Relaxed point defects in YWZnO5 (Pbam)

Each is one defect in a periodic cell, named by the atoms that it adds and removes. Nearby atoms may have rearranged, and its site needn't be the most stable one. Unless it was free, the lattice is the bulk crystal's, which may come from another functional.

One W vacancy (O80W15Y16Zn16), relaxed in r2SCAN:
127
Lattice="7.8317 -8.5515 0 7.8317 8.5515 0 -23.4951 0 11.5255" pbc="T T T"
Y 8.816 -7.328 0.015
Y 3.006 -2.993 0.033
Y 14.388 -1.371 0.004
O 10.464 -0.698 0.026
O 4.993 0.554 0.021
O 12.814 0.625 0.028
Y 8.765 1.098 0.001
O 9.148 3.589 0.002
O 6.737 4.804 0.002
Y 5.371 -5.567 0.102
Y 10.775 -3.064 0.136
Y 6.491 -1.495 0.2
O 4.486 -1.731 1.365
O -0.145 -0.122 1.446
O 7.146 2.509 1.389
O 4.664 6.832 1.384
O 7.257 -5.711 1.516
O 4.049 -4.458 1.476
O 1.11 -2.799 1.463
O 7.813 -0.284 1.502
O 10.537 1.465 1.512
O 2.801 1.563 1.452
O 4.101 4.066 1.475
W 3.789 0.019 1.604
W 11.641 0.009 1.602
W 7.896 4.258 1.618
O 1.326 5.093 1.806
O 6.627 -2.975 2.245
O -1.252 -3.472 2.774
O 5.21 0.728 2.761
O -2.697 0.88 2.78
Zn -0.767 1.358 2.838
Zn 2.988 3.166 2.844
Zn 3.152 -5.482 2.882
Zn 4.834 -3.189 2.943
Zn 0.702 -1.118 2.907
Zn 7.116 1.102 2.88
W -0.002 4.266 2.892
Zn 4.669 5.46 2.903
O 1.241 -5.099 3.01
O -5.147 -0.902 3.006
O 2.609 -0.748 3.026
Zn 0.753 7.182 2.957
O 1.194 2.95 3.543
O -1.335 3.428 3.976
W -0.075 -4.278 4.167
W -3.822 -0.03 4.185
W 4.031 -0.041 4.182
O -1.122 -5.772 4.321
O -4.06 -4.115 4.31
O 5.02 -1.584 4.336
O -2.719 -1.487 4.276
O -7.7 0.103 4.341
O 0.006 0.264 4.287
O -4.111 4.464 4.31
O 0.569 5.688 4.266
O 0.674 -2.53 4.395
O -4.676 1.698 4.402
O 3.335 1.709 4.423
Y 1.329 1.475 5.587
Y -2.948 3.043 5.644
Y -5.377 -3.005 5.686
Y -3.016 -5.58 5.753
O -1.327 -3.61 5.783
Y -8.829 -1.242 5.775
Y -0.945 -1.119 5.786
O -4.995 -0.645 5.759
O 2.828 -0.576 5.767
O -10.431 0.588 5.793
O -2.645 0.677 5.761
Y -6.567 1.351 5.784
O -6.748 3.727 5.782
Y -5.197 5.653 5.811
O -1.532 5.005 6.015
O -6.714 -4.875 6.063
W -8.112 -4.245 7.059
O -7.2 -2.524 7.142
O -12.492 1.724 7.134
O -7.142 6.042 7.098
O -9.009 -5.831 7.216
O -4.042 -4.103 7.211
O -7.721 0.17 7.232
O 0.168 0.243 7.195
O -4.741 1.663 7.171
O -8.953 2.723 7.154
W -8.081 4.344 7.234
O -4.037 4.404 7.226
O -10.616 -1.527 7.312
O -2.707 -1.483 7.29
W -11.659 -0.006 7.366
W -3.821 -0.017 7.355
O -12.976 -0.869 8.541
O -5.135 -0.888 8.541
O -6.76 3.638 8.484
Zn -12.606 -5.431 8.625
O -6.699 -5.001 8.622
Zn -12.547 3.1 8.639
Zn -10.898 -3.142 8.685
Zn -14.903 -1.174 8.652
Zn -7.062 -1.201 8.654
Zn -16.435 1.154 8.66
Zn -8.613 1.181 8.659
O -8.975 4.981 8.689
Zn -10.959 5.431 8.673
O -10.53 -7.703 8.771
O -8.913 -3.659 8.825
O -10.539 0.867 8.772
W -19.68 -0.015 9.947
O -12.89 -7.046 10.001
W -11.854 -0.003 9.957
O -12.969 1.462 10.021
O -11.635 -4.425 10.083
O -14.494 -2.741 10.092
O -10.936 -1.685 10.143
O -15.843 -0.264 10.118
O -7.954 -0.19 10.081
O -11.631 4.081 10.1
W -15.425 4.187 10.078
O -18.846 -1.745 10.178
O -16.365 2.489 10.212
O -8.473 2.505 10.168
O -14.552 5.807 10.156
W -15.392 -4.327 10.251
O -16.789 -3.696 11.248
O -14.139 -5.025 11.293
O -20.907 -0.609 11.52
Y -18.309 2.876 11.5
